Relaxed structures from a DFT study of these cases:
- an O vacancy with added 2 H near the interface of amorphous Al2O3 on amorphous InGaZn4O7
- an O vacancy near the interface of amorphous Al2O3 on amorphous InGaZn4O7

They can include metastable forms and reference structures, such as a clean host or a free molecule. Learned potentials proposed many of the starting structures, and made any amorphous part.

A periodic cell (Al52Ga11H2In11O154Zn44, charge +2), relaxed in r2SCAN:
274
Lattice="11 0 0 0 11 0 0 0 25.5228" pbc="T T T"
O 2.173 0.34 0.006
Al 3.614 1.376 0.073
Zn 3.583 4.418 0.059
O 5.54 3.919 0.162
O 8.564 7.753 0.166
Zn 0.565 1.357 0.262
Al 10.668 4.583 0.37
Zn 2.22 6.987 0.406
Zn 5.088 8.63 0.366
Ga 6.636 0.494 0.538
Zn 10.506 7.891 0.51
O 6.984 9.719 0.561
In 7.543 5.796 0.67
O 3.211 8.849 0.792
O 2.992 5.613 1.442
O 5.999 7.197 1.399
Zn 8.628 2.274 1.489
O 3.967 1.876 1.725
O 10.434 1.548 1.871
O 6.866 1.354 2.136
O 7.77 3.956 2.078
O 0.885 7.597 2.102
In 7.745 8.436 2.121
O 10.854 4.469 2.156
In 5.71 3.197 2.287
Zn 4.466 6.523 2.389
O 8.658 6.569 2.534
Zn 1.365 5.685 2.601
Zn 2.385 8.896 2.658
Zn 10.744 10.873 2.817
O 9.555 9.34 2.946
O 1.692 10.674 3.046
Ga 3.063 0.951 3.076
Zn 0.347 2.773 3.195
O 4.885 4.882 3.322
In 8.957 4.816 3.643
Zn 10.518 7.693 3.562
O 3.812 7.905 3.635
O 6.964 9.579 3.644
O 2.173 2.427 3.829
O 4.416 10.976 3.836
Zn 6.317 0.62 3.87
O 5.485 2.516 4.397
O 1.974 5.458 4.457
Zn 5.28 8.959 4.451
Ga 8.659 10.006 4.597
O 10.213 3.362 4.726
In 3.453 3.839 4.675
O 10.3 0.148 4.799
Zn 5.755 5.761 4.829
O 0.956 8.372 4.863
O 9.979 6.304 5.021
Zn 2.634 7.291 5.097
Zn 1.038 10.313 5.248
O 7.685 0.432 5.347
O 7.581 5.024 5.28
O 6.369 7.392 5.568
Zn 4.323 0.529 5.711
In 0.399 4.822 5.753
O 8.943 8.634 5.795
Zn 9.446 1.572 5.896
Ga 8.143 6.864 5.908
O 4.666 4.678 6.1
O 2.472 0.242 6.202
In 6.468 3.255 6.178
O 5.085 9.763 6.221
In 10.772 7.937 6.61
O 1.87 3.576 6.659
O 3.287 7.728 6.854
Zn 6.676 10.797 6.908
Zn 1.531 1.662 6.98
O 5.433 1.463 7.051
O 8.216 2.466 7.124
Zn 5.368 8.143 7.234
O 0.616 6.155 7.436
Zn 2.855 9.602 7.429
O 0.799 9.496 7.459
O 10.736 1.484 7.581
O 8.782 6.889 7.725
Zn 4.704 5.125 7.98
O 6.264 4.032 8.218
Zn 2.374 6.805 8.248
O 6.798 9.632 8.438
Zn 9.713 2.87 8.499
Ga 2.003 3.837 8.511
O 5.62 6.764 8.538
Zn 4.247 1.178 8.551
Zn 0.07 10.844 8.622
Zn 6.995 2.32 8.758
Zn 7.318 5.624 8.839
O 2.619 2.147 8.941
Zn 10.273 5.715 8.93
O 3.875 10.306 8.956
O 3.144 5.115 9.149
In 8.387 8.506 9.125
O 8.815 4.473 9.31
O 0.423 3.988 9.403
O 9.553 10.133 9.706
O 5.681 1.386 9.935
O 2.428 7.724 9.889
O 8.579 2.03 10.028
Zn 5.742 10.236 10.058
O 10.473 7.138 10.24
O 1.2 10.962 10.238
O 7.55 7.09 10.408
Zn 5.543 7.324 10.379
In 2.875 9.63 10.723
Ga 8.606 0.384 10.823
In 2.134 1.7 10.966
Ga 1.11 7.264 11.049
Ga 8.457 3.659 11.055
Zn 3.49 5.123 11.175
O 6.634 3.881 11.319
Zn 0.456 4.387 11.337
O 4.797 8.882 11.272
Ga 5.449 2.456 11.378
Zn 10.823 9.987 11.39
O 7.19 10.425 11.368
O 3.773 3.209 11.703
Zn 9.019 6.939 11.688
O 9.653 4.901 11.787
O 4.955 6.146 11.909
O 3.363 0.351 11.982
O 1.723 5.759 12.045
O 1.21 8.806 12.051
O 9.843 0.445 12.177
O 0.818 2.697 12.215
O 9.402 8.635 12.643
Zn 6.497 5.307 12.684
O 8.474 2.608 12.83
Zn 4.723 7.825 12.959
Zn 7.757 9.576 12.985
Ga 10.239 2.004 13.134
O 5.605 1.635 13.153
Al 4.158 0.496 13.503
O 8.047 6.188 13.497
Zn 9.704 5.231 13.715
Zn 0.013 8.576 13.669
Zn 4.317 3.377 13.821
O 3.01 7.475 13.866
Al 1.973 6.04 13.973
Ga 7.134 2.453 14.062
O 6.354 8.26 14.092
Zn 1.669 2.636 14.205
O 2.715 4.388 14.232
O 0.188 6.641 14.193
O 0.352 1.204 14.349
O 6.177 4.082 14.275
O 4.237 9.882 14.301
O 10.467 3.652 14.376
O 7.194 10.576 14.591
O 3.4 1.51 14.73
Al 7.627 7.241 14.838
Al 2.852 8.854 14.927
O 1.246 9.578 14.853
Al 5.799 9.655 15.205
Al 0.37 10.966 15.521
O 7.825 1.905 15.693
O 8.976 7.827 15.817
O 9.713 10.377 15.843
Al 8.174 0.207 15.865
O 1.797 6 15.941
Al 5.852 4.707 16.006
O 4.364 5.758 16.044
Al 0.16 6.688 16.02
O 4.546 3.325 16.119
Al 10.701 3.763 16.083
Al 2.966 4.492 16.145
O 6.819 6.302 16.072
O 1.453 3.282 16.237
O 5.248 0.145 16.406
Al 4.268 1.617 16.393
O 10.063 5.404 16.547
O 3.136 8.397 16.6
O 6.229 8.898 16.788
Al 9.685 8.962 16.926
O 7.305 4.101 17.021
O 0.717 0.548 17.071
O 0.268 8.158 17.054
O 9.81 2.888 17.256
Al 3.501 6.581 17.407
Al 1.44 2.018 17.493
Al 8.544 5.258 17.537
Al 6.446 7.292 17.526
O 7.761 0.054 17.618
Al 7.819 2.423 17.55
O 3.127 1.5 17.753
Al 1.841 8.639 17.818
Al 6.074 10.431 17.816
O 3.074 4.804 17.927
O 6.171 2.12 18.279
O 7.745 6.569 18.462
O 5.01 6.853 18.466
O 2.377 7.215 18.639
O 9.438 9.442 18.645
O 2.07 10.045 18.807
O 1.051 2.96 18.911
H 4.715 0.013 19.069
Al 3.133 0.403 19.141
O 8.787 1.886 19.112
Al 10.15 3.085 19.108
O 9.141 4.582 19.122
Al 9.01 0.16 19.244
O 6.117 9.262 19.285
Al 2.461 4.191 19.428
Al 5.638 3.09 19.605
H 6.931 9.482 19.792
O 3.839 3.087 20.029
O 6.357 4.736 19.976
Al 9.971 8.49 20.033
O 1.119 5.285 20.081
Al 8.113 5.617 20.135
Al 5.16 6.036 20.05
O 0.686 8.371 20.16
O 10.656 0.239 20.279
Al 1.989 6.945 20.34
O 9.186 7.041 20.422
Al 1.153 10.101 20.454
O 3.561 5.637 20.628
Al 4.95 8.766 20.648
O 7.777 10.815 20.585
O 2.398 0.43 20.762
O 10.53 3.028 20.939
O 3.25 8.43 20.997
O 5.804 2.149 21.108
O 5.828 7.29 21.152
Al 6.311 0.533 21.273
Al 0.581 4.34 21.437
O 9.531 9.173 21.627
O 5.239 10.183 21.625
Al 10.768 1.443 21.669
Al 4.122 2.696 21.817
O 2.223 3.74 22.049
O 8.36 5.545 22.01
O 1.823 6.654 22.146
Al 9.004 7.3 22.178
Al 8.525 10.488 22.257
O 0.942 10.059 22.371
O 9.274 1.141 22.549
Al 3.291 5.366 22.514
Al 2.329 0.34 22.575
O 3.917 1.193 22.775
O 4.701 4.116 22.792
Al 2.925 8.087 22.771
O 1.067 1.631 22.935
O 6.889 0.403 22.987
O 10.794 4.8 22.966
O 7.62 7.966 23.001
O 4.2 6.872 23.137
Al 5.96 7.253 23.085
Al 8.956 4.601 23.345
O 10.422 7.472 23.26
O 7.566 3.379 23.405
Al 10.651 9.27 23.428
Al 4.965 10.584 23.435
O 3.223 9.87 23.502
Al 7.988 1.694 23.629
Al 0.811 6.348 23.678
Al 1.646 3.279 23.806
O 8.992 9.944 23.907
Al 6.032 4.229 23.979
O 5.721 8.924 24.049
O 2.274 5.103 24.082
O 6.525 5.898 24.175
O 1.916 7.878 24.244
Al 7.716 8.89 24.566
O 3.025 2.765 24.787
O 5.048 0.452 25.081
O 0.386 3.165 25.122
O 9.068 4.746 25.125
O 0.292 9.528 25.131
Al 2.109 9.586 25.058
O 8.05 1.443 25.328
O 0.333 6.147 25.44

A periodic cell (Al52Ga11H2In11O154Zn44, charge +2), relaxed in r2SCAN:
274
Lattice="11 0 0 0 11 0 0 0 25.5228" pbc="T T T"
Zn 0.504 1.323 0.023
Al 3.63 1.372 0.132
Zn 2.37 6.784 0.135
O 2.227 0.326 0.194
O 5.654 3.923 0.224
Zn 3.688 4.297 0.291
O 8.743 7.779 0.298
Zn 5.096 8.609 0.253
Ga 6.674 0.448 0.414
Al 10.595 4.66 0.449
O 7.01 9.659 0.405
In 7.407 5.7 0.71
Zn 10.629 7.906 0.745
O 3.214 8.724 0.774
O 5.942 7.229 1.325
Zn 8.68 2.137 1.491
O 3.009 5.612 1.465
O 10.504 1.493 1.802
O 4.024 1.91 1.759
O 6.883 1.215 2.068
O 7.854 3.781 2.118
In 7.73 8.388 2.107
O 10.803 4.535 2.234
In 5.818 3.108 2.334
O 0.889 7.598 2.259
Zn 4.496 6.523 2.399
Zn 1.376 5.71 2.594
O 8.273 6.418 2.572
Zn 2.46 8.84 2.626
Zn 10.767 10.816 2.708
O 9.584 9.274 2.934
Ga 3.074 0.936 3.053
Zn 0.338 2.745 3.143
O 1.725 10.612 3.062
O 4.942 4.847 3.28
In 8.96 4.764 3.644
O 6.996 9.561 3.617
Zn 10.608 7.761 3.74
O 3.852 7.88 3.659
Zn 6.327 0.559 3.841
O 2.175 2.406 3.807
O 4.412 10.957 3.83
O 5.551 2.47 4.388
O 2.009 5.453 4.45
Zn 5.343 8.902 4.453
In 3.478 3.827 4.621
Ga 8.701 10.003 4.567
O 10.332 0.14 4.733
O 10.244 3.31 4.736
Zn 5.827 5.717 4.789
O 9.978 6.28 4.961
O 1.006 8.393 5.019
Zn 2.669 7.271 5.112
Zn 1.116 10.356 5.07
O 7.724 0.421 5.319
O 7.622 4.971 5.322
O 6.414 7.356 5.552
Zn 4.319 0.462 5.715
In 0.418 4.812 5.715
O 9.003 8.62 5.754
Zn 9.478 1.57 5.861
Ga 8.193 6.843 5.876
O 4.69 4.652 6.051
O 2.455 0.18 6.21
In 6.491 3.217 6.173
O 5.17 9.746 6.19
O 1.873 3.553 6.639
In 10.782 7.99 6.722
O 3.338 7.726 6.854
Zn 6.719 10.811 6.898
O 5.426 1.443 7.022
Zn 1.543 1.642 6.951
O 8.228 2.407 7.142
Zn 5.394 8.139 7.223
O 0.628 6.138 7.401
Zn 2.812 9.568 7.445
O 10.752 1.466 7.573
O 8.82 6.908 7.704
O 0.837 9.382 7.749
Zn 4.717 5.121 7.918
O 6.271 4.023 8.199
Zn 2.385 6.79 8.207
O 6.823 9.652 8.443
Zn 4.261 1.184 8.538
Zn 9.723 2.851 8.494
Ga 2.004 3.816 8.484
O 5.624 6.751 8.523
Zn 0.083 10.878 8.665
Zn 7.023 2.324 8.761
Zn 7.311 5.618 8.822
O 2.619 2.133 8.929
Zn 10.271 5.698 8.87
O 3.891 10.304 8.914
O 3.154 5.104 9.089
In 8.401 8.512 9.126
O 8.818 4.473 9.291
O 0.433 3.998 9.393
O 9.55 10.15 9.73
O 5.708 1.407 9.912
O 2.477 7.699 9.86
O 8.615 2.05 10.067
Zn 5.734 10.256 10.053
O 10.442 7.153 10.158
O 1.189 0.003 10.301
O 7.531 7.083 10.379
Zn 5.526 7.333 10.358
In 2.869 9.639 10.661
Ga 8.592 0.388 10.823
Ga 1.08 7.299 10.934
In 2.182 1.731 10.981
Ga 8.458 3.7 11.047
Zn 3.519 5.157 11.075
O 4.784 8.882 11.241
O 6.634 3.922 11.287
Zn 0.441 4.403 11.319
Ga 5.458 2.479 11.355
Zn 10.824 10.008 11.413
O 7.174 10.437 11.373
O 3.78 3.26 11.628
Zn 9 6.937 11.635
O 3.513 0.353 11.805
O 9.651 4.954 11.783
O 4.906 6.192 11.929
O 1.723 5.822 11.98
O 1.2 8.775 12.016
O 9.782 0.411 12.24
O 0.753 2.687 12.177
Zn 6.474 5.347 12.648
O 9.389 8.611 12.597
O 8.463 2.682 12.861
Zn 4.674 7.906 12.949
Zn 7.789 9.623 12.983
O 5.659 1.635 13.113
Ga 10.178 2.008 13.108
Al 4.121 0.602 13.408
O 8.02 6.249 13.479
Zn 10.962 8.511 13.641
Zn 9.675 5.324 13.723
Zn 4.253 3.386 13.801
Al 2.042 6.172 13.786
O 3.027 7.619 14.02
Ga 7.099 2.476 14.062
Zn 1.553 2.775 14.108
O 6.287 8.334 14.055
O 3.178 1.771 14.236
O 6.18 4.133 14.226
O 2.742 4.607 14.244
O 10.531 3.804 14.335
O 0.344 6.648 14.321
O 4.178 10.044 14.323
O 0.117 1.383 14.522
O 7.277 10.551 14.637
O 1.105 9.652 14.703
Al 7.572 7.332 14.791
Al 2.751 9.077 14.979
Al 5.772 9.745 15.165
Al 0.347 0.017 15.49
O 7.716 1.917 15.75
O 8.886 8.024 15.705
Al 5.909 4.769 15.942
Al 8.121 0.224 15.979
O 4.615 3.349 16.024
Al 10.709 3.786 16.048
Al 3.017 4.531 16.089
O 6.873 6.351 16.059
Al 0.356 6.663 16.137
O 9.758 10.561 16.138
O 1.482 3.382 16.18
O 4.439 5.787 16.168
O 2 6.143 16.308
O 5.323 0.262 16.372
O 10.125 5.452 16.574
O 6.006 8.833 16.742
O 1.332 0.494 16.827
O 2.837 9.196 16.762
Al 9.636 8.963 16.926
Al 4.877 1.896 16.953
O 7.356 4.178 16.967
O 0.207 8.144 17.117
O 9.825 2.862 17.186
Al 1.683 2.108 17.384
Al 7.898 2.558 17.511
Al 8.573 5.345 17.525
Al 6.388 7.265 17.537
Al 3.49 6.341 17.597
Al 2.915 10.796 17.633
O 3.332 1.556 17.696
O 7.59 10.978 17.684
Al 5.915 10.269 17.814
O 3.149 4.605 17.966
O 6.072 2.323 18.228
Al 1.563 8.613 18.227
O 7.752 6.609 18.482
H 4.411 10.548 18.526
O 5.017 6.773 18.556
O 9.271 9.349 18.612
O 2.47 7.228 18.714
O 1.031 2.891 18.791
O 8.723 1.879 19.012
O 1.971 10.176 18.965
Al 10.156 3.022 19.071
O 9.114 4.519 19.065
Al 8.828 0.112 19.204
O 6.086 9.198 19.335
Al 2.38 4.009 19.398
Al 5.573 3.161 19.715
H 6.902 9.446 19.823
O 0.63 8.449 19.948
O 6.378 4.754 20.043
Al 9.879 8.402 19.963
O 3.796 3.164 20.122
O 1.213 5.197 20.098
O 10.384 0.154 20.22
Al 8.162 5.563 20.158
Al 5.21 6.077 20.195
Al 2.126 6.843 20.425
O 9.392 6.835 20.445
Al 0.981 10.262 20.463
O 7.676 10.879 20.565
Al 4.898 8.822 20.712
O 3.617 5.713 20.787
O 10.593 3.006 20.886
O 1.62 0.838 21.086
O 5.736 2.155 21.144
O 3.206 8.423 21.066
O 5.808 7.37 21.272
Al 6.291 0.563 21.358
O 9.188 9.033 21.444
Al 0.572 4.334 21.488
Al 10.913 1.4 21.6
O 5.122 10.291 21.613
Al 3.989 2.677 21.868
O 8.232 5.59 22.037
O 2.158 3.686 22.188
O 1.728 6.637 22.173
Al 8.908 7.346 22.164
Al 8.613 10.534 22.171
O 0.776 9.965 22.389
O 9.357 1.177 22.484
Al 3.269 5.354 22.624
Al 2.112 0.378 22.728
O 3.761 1.167 22.779
Al 2.842 8.107 22.818
O 4.649 4.073 22.855
O 6.985 0.407 22.986
O 10.703 4.827 22.963
Al 5.875 7.313 23.186
O 7.581 7.937 23.21
O 4.092 6.863 23.253
O 10.325 7.493 23.271
O 0.935 1.599 23.415
O 7.567 3.38 23.413
Al 8.883 4.667 23.374
Al 4.77 10.586 23.419
Al 8.079 1.7 23.585
Al 10.762 9.202 23.633
O 3.03 9.925 23.554
Al 0.676 6.348 23.682
O 9.14 9.95 23.825
O 5.407 8.951 23.912
Al 1.633 3.321 23.978
Al 6.018 4.203 23.983
O 2.221 5.152 24.157
O 6.434 5.885 24.203
O 1.749 7.941 24.23
Al 8.015 8.868 24.637
O 3.07 2.792 24.869
O 5.037 0.473 25.041
O 9.015 4.812 25.15
Al 2.109 9.601 25.187
O 8.126 1.4 25.284
O 0.407 3.289 25.287
O 0.303 9.6 25.321
O 0.314 6.188 25.486

A periodic cell (Al52Ga11H2In11O154Zn44, charge +2), relaxed in r2SCAN:
274
Lattice="11 0 0 0 11 0 0 0 25.5228" pbc="T T T"
Zn 0.524 1.412 0.059
Al 3.6 1.38 0.141
Zn 2.424 6.862 0.144
O 5.673 4.029 0.226
Zn 3.669 4.369 0.21
Zn 5.098 8.655 0.164
O 2.178 0.359 0.266
O 8.81 7.866 0.334
O 6.918 9.64 0.278
Ga 6.618 0.45 0.38
Al 10.637 4.744 0.451
In 7.372 5.653 0.731
Zn 10.699 7.975 0.706
O 3.225 8.793 0.733
O 5.925 7.259 1.252
Zn 8.642 2.142 1.38
O 3.022 5.657 1.471
O 10.456 1.513 1.791
O 4.048 1.896 1.763
O 6.879 1.193 2.035
O 7.848 3.766 2.106
In 7.711 8.383 2.086
O 10.802 4.614 2.245
In 5.809 3.107 2.318
O 0.907 7.657 2.261
Zn 4.522 6.546 2.382
Zn 1.401 5.761 2.593
O 8.181 6.408 2.579
Zn 2.484 8.888 2.601
Zn 10.741 10.859 2.736
O 9.566 9.291 2.942
Ga 3.062 0.953 3.05
Zn 0.318 2.793 3.104
O 1.706 10.634 3.078
O 4.948 4.859 3.266
In 8.95 4.77 3.631
O 3.848 7.897 3.646
O 6.976 9.562 3.586
Zn 10.617 7.787 3.733
Zn 6.31 0.567 3.825
O 2.16 2.435 3.776
O 4.39 10.968 3.845
O 5.562 2.473 4.372
O 2.005 5.47 4.458
Zn 5.343 8.9 4.451
In 3.472 3.845 4.592
Ga 8.68 9.998 4.566
O 10.317 0.143 4.748
O 10.236 3.319 4.722
Zn 5.833 5.705 4.78
O 9.966 6.298 4.945
O 0.994 8.402 5.04
Zn 2.665 7.292 5.103
Zn 1.108 10.361 5.067
O 7.698 0.408 5.314
O 7.623 4.965 5.327
O 6.402 7.349 5.544
Zn 4.299 0.435 5.732
In 0.408 4.814 5.707
O 8.977 8.627 5.77
Zn 9.458 1.564 5.863
Ga 8.183 6.84 5.873
O 4.682 4.64 6.041
O 2.434 0.162 6.238
In 6.479 3.204 6.17
O 5.172 9.729 6.197
O 1.841 3.537 6.65
In 10.762 7.983 6.726
O 3.312 7.72 6.864
Zn 6.712 10.796 6.908
O 5.407 1.428 7.031
Zn 1.511 1.628 6.957
O 8.208 2.389 7.145
Zn 5.362 8.112 7.21
O 0.601 6.126 7.406
Zn 2.768 9.551 7.475
O 10.727 1.441 7.594
O 8.8 6.893 7.708
O 0.804 9.353 7.799
Zn 4.696 5.096 7.912
O 6.252 4.002 8.198
Zn 2.361 6.766 8.21
Zn 4.233 1.161 8.543
Zn 9.696 2.829 8.503
Ga 1.981 3.785 8.495
O 5.607 6.731 8.511
O 6.829 9.664 8.475
Zn 0.052 10.862 8.697
Zn 6.991 2.3 8.767
Zn 7.295 5.598 8.814
Zn 10.25 5.675 8.878
O 3.87 10.279 8.934
O 2.594 2.106 8.958
O 3.136 5.078 9.088
In 8.395 8.493 9.137
O 8.793 4.449 9.302
O 0.411 3.981 9.405
O 9.53 10.129 9.787
O 5.673 1.386 9.927
O 2.45 7.665 9.874
O 8.59 2.02 10.071
Zn 5.722 10.24 10.072
O 10.404 7.127 10.176
Zn 5.508 7.304 10.346
O 1.175 10.977 10.331
O 7.509 7.065 10.384
In 2.849 9.6 10.675
Ga 8.567 0.376 10.867
Ga 1.048 7.263 10.941
In 2.176 1.69 11.021
Ga 8.431 3.666 11.058
Zn 3.487 5.103 11.075
O 6.603 3.89 11.295
Zn 0.426 4.344 11.332
O 4.771 8.845 11.255
Ga 5.425 2.451 11.377
O 7.128 10.459 11.431
Zn 10.814 10.003 11.451
O 3.737 3.212 11.652
Zn 8.965 6.898 11.653
O 9.64 4.912 11.788
O 3.483 0.281 11.869
O 4.883 6.143 11.906
O 1.7 5.783 11.985
O 1.16 8.733 12.033
O 0.726 2.638 12.218
O 9.748 0.375 12.3
Zn 6.439 5.306 12.66
O 9.33 8.56 12.655
O 8.412 2.624 12.841
Zn 4.648 7.825 12.926
Zn 7.768 9.621 13.012
O 5.611 1.629 13.142
Ga 10.14 1.987 13.174
Al 4.124 0.541 13.457
O 8.008 6.159 13.497
Zn 9.693 5.281 13.724
Zn 10.929 8.454 13.655
Al 2.014 6.113 13.791
Zn 4.217 3.304 13.886
O 3.016 7.564 14.021
O 6.307 8.222 14.035
Ga 7.058 2.499 14.066
Zn 1.53 2.693 14.139
O 6.117 4.13 14.249
O 3.142 1.664 14.305
O 2.651 4.52 14.254
O 0.321 6.586 14.329
O 10.404 3.695 14.363
O 4.214 9.999 14.444
O 0.113 1.308 14.567
O 1.103 9.594 14.702
O 7.143 10.552 14.693
Al 7.597 7.235 14.813
Al 2.737 9.011 14.99
Al 5.806 9.518 15.159
Al 0.322 10.925 15.514
O 7.658 1.916 15.727
O 8.938 7.91 15.709
Al 8.094 0.235 15.967
O 4.56 3.276 16.034
Al 5.854 4.767 15.976
Al 10.605 3.724 16.076
Al 2.932 4.457 16.096
O 4.332 5.718 16.103
O 6.773 6.383 16.093
O 9.697 10.491 16.074
O 1.373 3.301 16.195
Al 0.3 6.637 16.16
O 1.936 6.101 16.351
O 10.079 5.406 16.568
O 6.188 8.924 16.786
O 2.797 9.172 16.77
O 7.379 4.201 16.928
Al 9.611 8.922 16.934
O 4.815 0.168 16.968
O 1.264 0.325 16.952
O 0.21 8.139 17.131
Al 4.706 1.993 17.209
O 9.773 2.755 17.229
Al 1.452 2.023 17.42
Al 7.829 2.555 17.527
Al 8.54 5.379 17.547
Al 3.041 10.861 17.493
Al 3.439 6.247 17.602
Al 6.357 7.324 17.591
O 7.555 0.155 17.667
O 3.112 1.667 17.846
O 3.098 4.512 17.931
Al 5.985 10.293 18.076
O 6.035 2.517 18.233
Al 1.652 8.649 18.203
O 5.037 6.525 18.447
O 7.751 6.674 18.5
O 9.157 9.429 18.565
O 0.897 2.83 18.83
O 2.517 7.249 18.776
O 8.573 2.011 19.135
O 9.154 4.615 19.071
O 2.671 10.113 19.125
Al 8.766 0.222 19.218
Al 10.082 3.066 19.184
O 5.401 9.038 19.184
H 5.548 0.438 19.329
Al 2.364 3.818 19.338
O 0.583 8.897 19.68
Al 5.676 3.213 19.811
Al 9.867 8.576 19.92
O 1.352 5.12 19.981
O 10.384 0.37 20.106
O 3.865 3.188 20.122
O 6.494 4.782 20.117
Al 5.299 6.085 20.13
Al 8.23 5.653 20.191
Al 4.018 9.436 20.19
O 9.447 6.983 20.414
Al 2.307 6.687 20.481
Al 0.928 10.481 20.457
O 7.661 10.782 20.541
H 6.21 8.143 20.735
O 3.778 5.721 20.837
Al 6.109 0.475 20.953
O 1.619 1.012 21.041
O 10.597 3.185 20.982
O 5.806 2.18 21.214
O 6.149 7.276 21.189
O 3.077 8.322 21.205
Al 0.709 4.536 21.538
O 9.354 9.145 21.508
O 4.819 10.367 21.465
Al 10.841 1.551 21.658
Al 4.034 2.736 21.873
O 8.409 5.668 22.064
O 1.595 6.234 22.074
O 2.255 3.685 22.219
Al 9.008 7.418 22.165
Al 8.463 10.543 22.163
O 0.738 10.175 22.308
O 9.212 1.208 22.405
Al 3.323 5.307 22.643
Al 2.09 0.516 22.7
O 3.742 1.276 22.784
O 6.772 0.339 22.87
O 4.713 4.074 22.889
Al 3.387 8.316 22.996
O 10.79 4.78 23.105
Al 5.987 7.294 23.13
O 4.257 6.745 23.162
O 7.614 8.076 23.189
O 10.422 7.564 23.258
Al 4.819 10.784 23.282
O 0.867 1.691 23.403
Al 7.877 1.71 23.448
O 7.588 3.447 23.39
Al 8.971 4.672 23.403
Al 10.735 9.323 23.483
O 3 10.117 23.56
Al 0.786 6.415 23.677
O 5.124 8.912 23.689
O 9.13 10.057 23.831
Al 1.62 3.386 23.983
Al 6.072 4.264 23.978
O 2.002 7.904 24.077
O 2.336 5.167 24.218
O 6.575 5.929 24.171
Al 8.109 8.918 24.658
O 3.043 2.797 24.893
O 4.991 0.473 25.021
Al 2.129 9.67 25.122
O 7.987 1.435 25.17
O 9.043 4.857 25.189
O 0.359 9.548 25.166
O 0.47 3.351 25.373
O 0.393 6.265 25.475
